Relaxed surfaces of FeP (Pnma)

Miller indices refer to the conventional cell with roughly a = 5.2 Å, b = 3.1 Å, c = 5.8 Å. A slab's termination, or an adsorbate's site, needn't be the most stable one. Unless it was free, the lattice is the bulk crystal's, which may come from another functional.

A (011) slab (12 Fe and 12 P atoms), relaxed in RPBE:
24
Lattice="5.1936 0 0 0 6.5656 0 0 0 21.2951" pbc="T T F"
P 3.536 0.713 7.095
P 4.255 3.996 7.095
Fe 5.177 2.035 7.935
Fe 2.614 5.318 7.935
Fe 2.667 2.596 8.176
Fe 5.123 5.879 8.176
P 1.613 0.684 8.685
P 0.984 3.967 8.685
P 4.192 2.563 9.845
P 3.599 5.846 9.845
Fe 0.001 0.671 10.581
Fe 2.596 3.954 10.581
Fe 2.598 1.173 10.715
Fe 5.192 4.455 10.715
P 1.002 2.563 11.45
P 1.595 5.846 11.45
P 4.21 1.161 12.611
P 3.581 4.443 12.611
Fe 2.526 2.532 13.118
Fe 0.071 5.814 13.118
Fe 0.017 3.092 13.361
Fe 2.58 6.375 13.361
P 0.939 1.132 14.2
P 1.658 4.414 14.2

A (011) slab with H added as an adsorbate (12 Fe, 1 H and 12 P atoms, net moment 2 μB), relaxed in RPBE with the first 14 atoms held:
25
Lattice="5.1936 0 0 0 6.5656 0 0 0 21.2951" pbc="T T F"
P 3.536 0.713 5.845
P 4.255 3.996 5.845
Fe 5.177 2.035 6.685
Fe 2.614 5.318 6.685
Fe 2.667 2.596 6.926
Fe 5.123 5.879 6.926
P 1.613 0.684 7.435
P 0.984 3.967 7.435
P 4.192 2.563 8.595
P 3.599 5.846 8.595
Fe 0.001 0.671 9.331
Fe 2.596 3.954 9.331
Fe 2.598 1.173 9.465
Fe 5.192 4.455 9.465
P 1 2.562 10.2
P 1.591 5.849 10.19
P 4.229 1.157 11.361
P 3.6 4.436 11.367
Fe 2.547 2.521 11.881
Fe 0.062 5.82 11.885
Fe 0.02 3.074 12.095
Fe 2.581 6.391 12.066
P 0.951 1.133 12.941
P 1.625 4.431 12.896
H 1.918 4.417 14.295
